Relaxed structures from a DFT study of atomic O adsorbed on bare α-Al2O3(0001)

They can include metastable forms and reference structures, such as a clean host or a free molecule. Learned potentials proposed many of the starting structures, and made any amorphous part.

A slab (Al56O85, net moment 2 μB), relaxed in r2SCAN+rVV10 with the first 35 atoms held:
141
Lattice="12.5758 0 0 -6.2879 10.891 0 0 0 24" pbc="T T F"
Al 0.001 0 5
Al 8.085 1.556 5
Al 3.594 3.112 5
Al -0.897 4.668 5
Al 7.187 6.224 5
Al 2.696 7.78 5
Al -1.796 9.335 5
O 11.002 0.59 5.137
O 1.299 1.069 5.137
O 3.871 1.453 5.137
O 6.511 2.146 5.137
O 9.383 2.625 5.137
O -0.621 3.009 5.137
O 2.019 3.702 5.137
O 4.892 4.181 5.137
O 7.464 4.565 5.137
O -2.472 5.258 5.137
O 0.401 5.737 5.137
O 2.972 6.121 5.137
O 5.612 6.814 5.137
O -4.091 7.293 5.137
O -1.519 7.677 5.137
O 1.121 8.369 5.137
O 3.994 8.848 5.137
O 6.565 9.233 5.137
O -3.37 9.925 5.137
O -0.498 10.404 5.137
O 2.074 10.789 5.137
Al 5.391 1.038 6.002
Al 0.899 2.594 6.002
Al 8.984 4.149 6.002
Al 4.492 5.705 6.002
Al 0.001 7.261 6.002
Al -4.49 8.817 6.002
Al 3.594 10.373 6.002
Al 2.696 0.518 6.285
Al 10.781 2.072 6.284
Al 6.289 3.631 6.284
Al 1.799 5.186 6.281
Al -2.696 6.744 6.283
Al 5.391 8.298 6.285
Al 0.898 9.855 6.284
O 4.277 0.061 7.281
O 6.792 0.56 7.283
O 9.593 0.934 7.283
O -0.217 1.621 7.287
O 2.302 2.114 7.275
O 5.105 2.489 7.28
O 7.873 3.172 7.284
O 10.39 3.671 7.285
O 0.612 4.046 7.276
O 3.385 4.733 7.273
O 5.897 5.228 7.28
O 8.697 5.598 7.282
O -1.115 6.289 7.276
O 1.401 6.786 7.281
O 4.206 7.158 7.28
O 6.972 7.839 7.28
O -3.089 8.338 7.282
O -0.289 8.713 7.284
O 2.478 9.398 7.282
O 4.994 9.897 7.283
O -4.78 10.264 7.277
Al 8.085 1.553 8.181
Al 3.597 3.114 8.17
Al -0.892 4.677 8.154
Al 7.189 6.223 8.177
Al 2.698 7.781 8.173
Al -1.802 9.337 8.179
Al -6.285 10.888 8.181
Al 5.386 1.036 8.587
Al 0.915 2.577 8.603
Al 8.979 4.143 8.589
Al 4.498 5.703 8.58
Al -0.004 7.268 8.58
Al -4.495 8.817 8.587
Al 3.595 10.374 8.589
O 2.212 3.598 9.434
O 8.371 0.101 9.485
O 11.171 0.48 9.485
O 1.111 0.951 9.456
O 3.877 1.658 9.473
O 6.684 2.031 9.479
O 9.205 2.529 9.489
O -0.609 3.224 9.473
O 4.707 4.089 9.478
O 7.471 4.768 9.481
O -2.303 5.148 9.473
O 0.207 5.64 9.461
O 2.981 6.327 9.464
O 5.784 6.699 9.477
O 8.297 7.196 9.479
O -1.51 7.878 9.484
O 1.289 8.251 9.485
O 3.802 8.751 9.48
O 6.571 9.433 9.479
O -3.2 9.809 9.48
O -0.686 10.307 9.479
Al 1.807 5.17 10.408
Al 2.675 0.529 10.481
Al 10.792 2.061 10.516
Al 6.275 3.626 10.477
Al -2.706 6.745 10.476
Al 5.386 8.297 10.477
Al 0.892 9.853 10.48
Al -0.942 4.67 10.728
Al 0.002 0.014 10.763
Al 8.083 1.553 10.762
Al 3.561 3.098 10.755
Al 7.177 6.218 10.76
Al 2.685 7.764 10.757
Al -1.807 9.341 10.759
O 0.615 4.126 11.477
O 6.955 0.447 11.624
O 9.599 1.129 11.638
O -0.381 1.536 11.618
O 2.429 2.006 11.593
O 5.094 2.696 11.62
O 7.674 3.075 11.629
O -2.027 3.562 11.628
O 3.165 4.631 11.608
O 6.055 5.111 11.625
O 8.702 5.802 11.622
O -1.294 6.174 11.628
O 1.549 6.626 11.602
O 4.203 7.348 11.62
O 6.781 7.742 11.625
O -2.921 8.222 11.625
O -0.285 8.918 11.626
O 2.287 9.287 11.63
O 5.163 9.781 11.62
O -4.773 10.47 11.629
O -2.205 10.863 11.625
Al 5.38 1.04 11.777
Al 8.969 4.143 11.784
Al 4.475 5.687 11.77
Al -0.009 7.26 11.758
Al -4.498 8.813 11.776
Al 3.586 10.359 11.778
Al 0.904 2.53 12.196
O 0.905 2.911 13.95
